Relaxed structures: R-3m CaCN2(01-12) on P63/mmc Mg3BN3(10-10)

3 cells of CaCN2(01-12) on 1 of Mg3BN3(10-10), with [2-1-10] along [1-210]; the film is strained by −0.9% and −4.0% in the plane and +3.6% along its normal. The learned potential PET-MAD placed the film on the substrate, for up to three pairs of terminations. DFT then relaxed up to 6 Å on each side of the interface, with the rest of the substrate held and the rest of the film rigid, and the same atoms of each slab alone.

The interface (12 B, 21 C, 21 Ca, 36 Mg and 78 N atoms), relaxed in r2SCAN+rVV10:
168
Lattice="3.5211 0 0 0 15.99 0 0 0 51.2" pbc="T T F"
Mg 3.517 2.034 6.766
N 3.517 3.999 6.769
Mg 3.52 5.965 6.775
N 1.758 1.241 7.559
N 1.761 6.767 7.559
B 1.76 8.129 7.626
B 1.76 15.868 7.63
Mg 1.758 3.993 7.697
N 1.76 9.441 7.774
Mg 1.76 11.977 7.84
N 1.761 14.557 7.777
Mg 0 9.927 8.709
N 3.52 11.991 8.686
Mg 0 14.053 8.7
Mg 1.759 1.943 9.669
N 1.76 3.998 9.719
Mg 1.761 6.052 9.667
N 0.001 1.329 10.701
Mg 0 3.997 10.725
N 0.001 6.664 10.701
B 3.52 8.004 10.73
Mg 0.001 11.994 10.742
B 3.52 15.978 10.728
N 0.001 9.34 10.76
N 0 14.641 10.757
Mg 1.761 9.959 11.739
N 1.761 11.992 11.739
Mg 1.761 14.026 11.739
Mg 0 1.964 12.756
N 0 3.997 12.756
Mg 0 6.031 12.756
B 1.761 0 13.772
N 1.761 1.339 13.772
Mg 1.761 3.997 13.772
N 1.761 6.655 13.772
B 1.761 7.995 13.772
N 1.761 9.334 13.772
Mg 1.761 11.992 13.772
N 1.761 14.65 13.772
Mg 0 9.959 14.789
N 0 11.992 14.789
Mg 0 14.026 14.789
Mg 1.761 1.964 15.805
N 1.761 3.997 15.805
Mg 1.761 6.031 15.805
B 0 0 16.821
N 0 1.339 16.821
Mg 0 3.997 16.821
N 0 6.655 16.821
B 0 7.995 16.821
N 0 9.334 16.821
Mg 0 11.992 16.821
N 0 14.65 16.821
Mg 1.761 9.959 17.838
N 1.761 11.992 17.838
Mg 1.761 14.026 17.838
Mg 0.015 1.973 18.881
N 0.02 4 18.9
Mg 0.008 6.026 18.886
Mg 1.747 11.913 19.845
N 1.749 14.762 19.793
B 1.762 0.108 19.897
N 1.766 6.703 19.903
B 1.75 8.04 19.886
N 1.734 9.381 19.871
N 1.775 1.445 19.984
Mg 1.784 3.909 19.976
Mg 3.509 14.069 20.715
N 3.51 12.008 20.816
Mg 3.492 9.956 20.901
Mg 1.77 6.088 21.929
Mg 1.788 2.007 22.137
N 1.835 4.045 22.058
N 3.506 14.642 22.728
Mg 0.004 12.207 22.804
N 3.437 9.253 22.885
B 0.003 15.983 22.884
N 3.501 6.573 23.025
B 3.475 7.907 22.982
N 0.014 1.305 23.107
Mg 0.088 4.253 23.072
Mg 1.669 10.053 23.727
Mg 1.747 14.12 23.726
N 1.778 12.086 23.864
N 0.786 4.429 25.149
N 1.548 15.259 25.482
Ca 3.256 0.884 25.753
C 1.136 3.435 25.788
Ca 2.687 6.058 25.761
N 1.371 9.86 25.785
Ca 3.056 11.628 25.964
C 1.145 8.704 26.112
C 1.377 14.254 26.182
N 1.489 2.44 26.403
N 0.922 7.537 26.416
N 1.212 13.209 26.77
N 3.133 0.398 28.227
N 2.813 5.653 28.212
N 3.01 11.092 28.426
C 2.952 4.6 28.828
Ca 1.346 1.95 28.862
Ca 1.089 7.248 28.866
C 2.94 9.974 28.919
C 3.07 15.342 28.872
Ca 1.246 12.651 29.002
N 3.095 3.547 29.446
N 2.867 8.85 29.421
N 3.003 14.303 29.522
N 1.226 1.548 31.279
N 1.226 6.878 31.279
N 1.226 12.208 31.279
C 1.228 0.493 31.897
Ca 2.987 3.156 31.894
C 1.228 5.823 31.897
Ca 2.987 8.486 31.894
C 1.228 11.153 31.897
Ca 2.987 13.816 31.894
N 1.23 4.767 32.514
N 1.23 10.097 32.514
N 1.23 15.427 32.514
N 2.987 2.787 34.302
N 2.987 8.117 34.302
N 2.987 13.447 34.302
C 2.988 1.732 34.92
Ca 1.227 4.395 34.917
C 2.988 7.061 34.92
Ca 1.227 9.725 34.917
C 2.988 12.392 34.92
Ca 1.227 15.055 34.917
N 2.99 0.676 35.538
N 2.99 6.006 35.538
N 2.99 11.336 35.538
N 1.226 4.026 37.326
N 1.226 9.355 37.326
N 1.226 14.685 37.326
Ca 2.987 0.303 37.941
C 1.228 2.97 37.944
Ca 2.987 5.633 37.941
C 1.228 8.3 37.944
Ca 2.987 10.963 37.941
C 1.228 13.63 37.944
N 1.23 1.914 38.561
N 1.23 7.244 38.561
N 1.23 12.574 38.561
N 2.986 5.221 40.361
N 2.986 10.551 40.361
N 2.986 15.881 40.361
C 2.986 4.126 40.909
C 2.986 9.456 40.909
C 2.986 14.786 40.909
Ca 1.227 1.458 40.968
Ca 1.227 6.788 40.968
Ca 1.227 12.118 40.968
N 2.988 3.036 41.461
N 2.988 8.366 41.461
N 2.988 13.696 41.461
N 1.228 1.169 43.456
N 1.228 6.499 43.456
N 1.228 11.829 43.456
Ca 2.989 2.76 43.846
Ca 2.989 8.09 43.846
Ca 2.989 13.42 43.846
C 1.228 0.026 43.932
C 1.228 5.356 43.932
C 1.228 10.686 43.932
N 1.227 4.23 44.386
N 1.227 9.56 44.386
N 1.227 14.89 44.386

The strained slab of R-3m CaCN2(01-12) alone (21 C, 21 Ca and 42 N atoms), relaxed in r2SCAN+rVV10:
84
Lattice="3.5211 0 0 0 15.99 0 0 0 32" pbc="T T F"
N 1.219 4.569 6.576
N 1.225 9.899 6.576
N 1.227 15.229 6.576
C 1.223 3.44 7.028
C 1.222 8.77 7.028
C 1.226 14.1 7.028
Ca 2.988 0.705 7.085
Ca 2.98 6.035 7.085
Ca 2.985 11.365 7.085
N 1.227 2.291 7.489
N 1.219 7.621 7.489
N 1.225 12.951 7.489
N 2.986 0.446 9.466
N 2.98 5.776 9.466
N 2.984 11.106 9.466
Ca 1.225 2.024 9.961
C 2.983 4.682 10.017
Ca 1.22 7.354 9.961
C 2.983 10.011 10.017
Ca 1.224 12.684 9.961
C 2.985 15.342 10.017
N 2.986 3.584 10.563
N 2.981 8.914 10.563
N 2.984 14.244 10.563
N 1.223 1.571 12.358
N 1.223 6.901 12.358
N 1.223 12.231 12.358
C 1.224 0.515 12.976
Ca 2.984 3.179 12.973
C 1.224 5.845 12.976
Ca 2.984 8.509 12.973
C 1.224 11.175 12.976
Ca 2.984 13.839 12.973
N 1.226 4.789 13.593
N 1.226 10.119 13.593
N 1.226 15.449 13.593
N 2.984 2.809 15.382
N 2.984 8.139 15.382
N 2.984 13.469 15.382
C 2.985 1.754 15.999
Ca 1.224 4.417 15.997
C 2.985 7.084 15.999
Ca 1.224 9.747 15.997
C 2.985 12.414 15.999
Ca 1.224 15.077 15.997
N 2.987 0.698 16.617
N 2.987 6.028 16.617
N 2.987 11.358 16.617
N 1.223 4.048 18.405
N 1.223 9.378 18.405
N 1.223 14.708 18.405
Ca 2.984 0.326 19.02
C 1.224 2.992 19.023
Ca 2.984 5.656 19.02
C 1.224 8.322 19.023
Ca 2.984 10.986 19.02
C 1.224 13.652 19.023
N 1.226 1.937 19.64
N 1.226 7.266 19.64
N 1.226 12.596 19.64
N 2.983 5.244 21.44
N 2.983 10.573 21.44
N 2.983 15.903 21.44
Ca 1.223 1.48 22.048
C 2.983 4.149 21.988
Ca 1.223 6.81 22.048
C 2.983 9.479 21.988
Ca 1.223 12.14 22.048
C 2.983 14.809 21.988
N 2.985 3.058 22.54
N 2.985 8.388 22.54
N 2.985 13.718 22.54
N 1.224 1.191 24.535
N 1.224 6.521 24.535
N 1.224 11.851 24.535
Ca 2.985 2.783 24.925
Ca 2.985 8.113 24.925
Ca 2.985 13.443 24.925
C 1.224 0.048 25.011
C 1.224 5.378 25.011
C 1.224 10.708 25.011
N 1.224 4.253 25.465
N 1.224 9.582 25.465
N 1.224 14.912 25.465
